Relaxed structures: Y4Al5Zn

A uniaxial stress strained Y4Al5Zn along [100]. Positive strain is tensile. Indices refer to the conventional cell of the ordered crystal (Amm2). The atoms and the rest of the lattice relaxed, so that the only stress is the imposed one.

Y4Al5Zn (Amm2), relaxed in HSE06:
{"group": "Amm2", "cell": {"a": 4.485, "b": 3.666, "c": 27.198}, "sites": [["Al", "2a", 0, 0, 0.3295], ["Al", "2a", 0, 0, 0.5231], ["Al", "2a", 0, 0, 0.6188], ["Al", "2b", 0.5, 0, 0.4748], ["Al", "2b", 0.5, 0, 0.6713], ["Y", "2a", 0, 0, 0.2106], ["Y", "2a", 0, 0, 0.928], ["Y", "2b", 0.5, 0, 0.0715], ["Y", "2b", 0.5, 0, 0.7915], ["Zn", "2b", 0.5, 0, 0.3809]]}

Y4Al5Zn (Amm2), relaxed in HSEsol:
{"group": "Amm2", "cell": {"a": 4.463, "b": 3.61, "c": 27.061}, "sites": [["Al", "2a", 0, 0, 0.4746], ["Al", "2a", 0, 0, 0.6712], ["Al", "2b", 0.5, 0, 0.3299], ["Al", "2b", 0.5, 0, 0.5231], ["Al", "2b", 0.5, 0, 0.6188], ["Y", "2a", 0, 0, 0.0714], ["Y", "2a", 0, 0, 0.7912], ["Y", "2b", 0.5, 0, 0.2112], ["Y", "2b", 0.5, 0, 0.9278], ["Zn", "2a", 0, 0, 0.3808]]}

Y4Al5Zn (Amm2), -0.5% uniaxial strain along [100], relaxed in r2SCAN:
{"group": "Amm2", "cell": {"a": 4.451, "b": 3.683, "c": 27.176}, "sites": [["Al", "2a", 0, 0, 0.4743], ["Al", "2a", 0, 0, 0.6712], ["Al", "2b", 0.5, 0, 0.3305], ["Al", "2b", 0.5, 0, 0.523], ["Al", "2b", 0.5, 0, 0.6186], ["Y", "2a", 0, 0, 0.0713], ["Y", "2a", 0, 0, 0.7919], ["Y", "2b", 0.5, 0, 0.2107], ["Y", "2b", 0.5, 0, 0.9276], ["Zn", "2a", 0, 0, 0.381]]}

Y4Al5Zn (Amm2), -0.5% uniaxial strain along [100], relaxed in PBEsol:
{"group": "Amm2", "cell": {"a": 4.447, "b": 3.566, "c": 27.16}, "sites": [["Al", "2a", 0, 0, 0.4742], ["Al", "2a", 0, 0, 0.6711], ["Al", "2b", 0.5, 0, 0.3307], ["Al", "2b", 0.5, 0, 0.5231], ["Al", "2b", 0.5, 0, 0.6188], ["Y", "2a", 0, 0, 0.0712], ["Y", "2a", 0, 0, 0.7904], ["Y", "2b", 0.5, 0, 0.2121], ["Y", "2b", 0.5, 0, 0.9276], ["Zn", "2a", 0, 0, 0.3808]]}

Y4Al5Zn (Amm2), -0.5% uniaxial strain along [100], relaxed in HSE06:
{"group": "Amm2", "cell": {"a": 4.463, "b": 3.676, "c": 27.207}, "sites": [["Al", "2a", 0, 0, 0.4747], ["Al", "2a", 0, 0, 0.6713], ["Al", "2b", 0.5, 0, 0.3295], ["Al", "2b", 0.5, 0, 0.5232], ["Al", "2b", 0.5, 0, 0.6187], ["Y", "2a", 0, 0, 0.0715], ["Y", "2a", 0, 0, 0.7916], ["Y", "2b", 0.5, 0, 0.2105], ["Y", "2b", 0.5, 0, 0.928], ["Zn", "2a", 0, 0, 0.3809]]}

Y4Al5Zn (Amm2), +0.5% uniaxial strain along [100], relaxed in r2SCAN:
{"group": "Amm2", "cell": {"a": 4.496, "b": 3.661, "c": 27.16}, "sites": [["Al", "2a", 0, 0, 0.4744], ["Al", "2a", 0, 0, 0.6711], ["Al", "2b", 0.5, 0, 0.3304], ["Al", "2b", 0.5, 0, 0.5229], ["Al", "2b", 0.5, 0, 0.6187], ["Y", "2a", 0, 0, 0.0713], ["Y", "2a", 0, 0, 0.7918], ["Y", "2b", 0.5, 0, 0.2109], ["Y", "2b", 0.5, 0, 0.9277], ["Zn", "2a", 0, 0, 0.381]]}

Y4Al5Zn (Amm2), +0.5% uniaxial strain along [100], relaxed in PBEsol:
{"group": "Amm2", "cell": {"a": 4.492, "b": 3.547, "c": 27.135}, "sites": [["Al", "2a", 0, 0, 0.4744], ["Al", "2a", 0, 0, 0.671], ["Al", "2b", 0.5, 0, 0.3306], ["Al", "2b", 0.5, 0, 0.523], ["Al", "2b", 0.5, 0, 0.6189], ["Y", "2a", 0, 0, 0.0713], ["Y", "2a", 0, 0, 0.7903], ["Y", "2b", 0.5, 0, 0.2121], ["Y", "2b", 0.5, 0, 0.9277], ["Zn", "2a", 0, 0, 0.3808]]}

Y4Al5Zn (Amm2), +0.5% uniaxial strain along [100], relaxed in HSE06:
{"group": "Amm2", "cell": {"a": 4.508, "b": 3.655, "c": 27.19}, "sites": [["Al", "2a", 0, 0, 0.4749], ["Al", "2a", 0, 0, 0.6713], ["Al", "2b", 0.5, 0, 0.3294], ["Al", "2b", 0.5, 0, 0.5231], ["Al", "2b", 0.5, 0, 0.6188], ["Y", "2a", 0, 0, 0.0715], ["Y", "2a", 0, 0, 0.7914], ["Y", "2b", 0.5, 0, 0.2106], ["Y", "2b", 0.5, 0, 0.928], ["Zn", "2a", 0, 0, 0.3809]]}

Y4Al5Zn (Amm2), +1% uniaxial strain along [100], relaxed in r2SCAN:
{"group": "Amm2", "cell": {"a": 4.518, "b": 3.651, "c": 27.152}, "sites": [["Al", "2a", 0, 0, 0.4745], ["Al", "2a", 0, 0, 0.6711], ["Al", "2b", 0.5, 0, 0.3303], ["Al", "2b", 0.5, 0, 0.5228], ["Al", "2b", 0.5, 0, 0.6187], ["Y", "2a", 0, 0, 0.0713], ["Y", "2a", 0, 0, 0.7917], ["Y", "2b", 0.5, 0, 0.2109], ["Y", "2b", 0.5, 0, 0.9277], ["Zn", "2a", 0, 0, 0.381]]}

Y4Al5Zn (Amm2), +1% uniaxial strain along [100], relaxed in PBEsol:
{"group": "Amm2", "cell": {"a": 4.514, "b": 3.538, "c": 27.126}, "sites": [["Al", "2a", 0, 0, 0.4744], ["Al", "2a", 0, 0, 0.671], ["Al", "2b", 0.5, 0, 0.3305], ["Al", "2b", 0.5, 0, 0.5229], ["Al", "2b", 0.5, 0, 0.6189], ["Y", "2a", 0, 0, 0.0713], ["Y", "2a", 0, 0, 0.7903], ["Y", "2b", 0.5, 0, 0.2121], ["Y", "2b", 0.5, 0, 0.9277], ["Zn", "2a", 0, 0, 0.3808]]}

Y4Al5Zn (Amm2), +1% uniaxial strain along [100], relaxed in HSE06:
{"group": "Amm2", "cell": {"a": 4.53, "b": 3.646, "c": 27.185}, "sites": [["Al", "2a", 0, 0, 0.475], ["Al", "2a", 0, 0, 0.6713], ["Al", "2b", 0.5, 0, 0.3294], ["Al", "2b", 0.5, 0, 0.523], ["Al", "2b", 0.5, 0, 0.6188], ["Y", "2a", 0, 0, 0.0715], ["Y", "2a", 0, 0, 0.7913], ["Y", "2b", 0.5, 0, 0.2107], ["Y", "2b", 0.5, 0, 0.9281], ["Zn", "2a", 0, 0, 0.3809]]}

Y4Al5Zn (Amm2), +1% uniaxial strain along [100], relaxed in HSEsol:
{"group": "Amm2", "cell": {"a": 4.507, "b": 3.591, "c": 27.046}, "sites": [["Al", "2a", 0, 0, 0.4747], ["Al", "2a", 0, 0, 0.6712], ["Al", "2b", 0.5, 0, 0.3297], ["Al", "2b", 0.5, 0, 0.523], ["Al", "2b", 0.5, 0, 0.6188], ["Y", "2a", 0, 0, 0.0714], ["Y", "2a", 0, 0, 0.791], ["Y", "2b", 0.5, 0, 0.2113], ["Y", "2b", 0.5, 0, 0.9279], ["Zn", "2a", 0, 0, 0.3808]]}

Y4Al5Zn (Amm2), +1% uniaxial strain along [100], other dimensions held, relaxed in r2SCAN:
{"group": "Amm2", "cell": {"a": 4.518, "b": 3.672, "c": 27.168}, "sites": [["Al", "2a", 0, 0, 0.4745], ["Al", "2a", 0, 0, 0.6711], ["Al", "2b", 0.5, 0, 0.3303], ["Al", "2b", 0.5, 0, 0.5228], ["Al", "2b", 0.5, 0, 0.6187], ["Y", "2a", 0, 0, 0.0713], ["Y", "2a", 0, 0, 0.7919], ["Y", "2b", 0.5, 0, 0.2107], ["Y", "2b", 0.5, 0, 0.9277], ["Zn", "2a", 0, 0, 0.381]]}

Y4Al5Zn (Amm2), +1% uniaxial strain along [100], other dimensions held, relaxed in PBEsol:
{"group": "Amm2", "cell": {"a": 4.514, "b": 3.556, "c": 27.147}, "sites": [["Al", "2a", 0, 0, 0.3305], ["Al", "2a", 0, 0, 0.5229], ["Al", "2a", 0, 0, 0.6189], ["Al", "2b", 0.5, 0, 0.4744], ["Al", "2b", 0.5, 0, 0.6711], ["Y", "2a", 0, 0, 0.212], ["Y", "2a", 0, 0, 0.9277], ["Y", "2b", 0.5, 0, 0.0713], ["Y", "2b", 0.5, 0, 0.7905], ["Zn", "2b", 0.5, 0, 0.3808]]}

Y4Al5Zn (Amm2), +1% uniaxial strain along [100], other dimensions held, relaxed in HSE06:
{"group": "Amm2", "cell": {"a": 4.53, "b": 3.665, "c": 27.198}, "sites": [["Al", "2a", 0, 0, 0.475], ["Al", "2a", 0, 0, 0.6713], ["Al", "2b", 0.5, 0, 0.3293], ["Al", "2b", 0.5, 0, 0.523], ["Al", "2b", 0.5, 0, 0.6188], ["Y", "2a", 0, 0, 0.0715], ["Y", "2a", 0, 0, 0.7916], ["Y", "2b", 0.5, 0, 0.2105], ["Y", "2b", 0.5, 0, 0.9281], ["Zn", "2a", 0, 0, 0.3809]]}
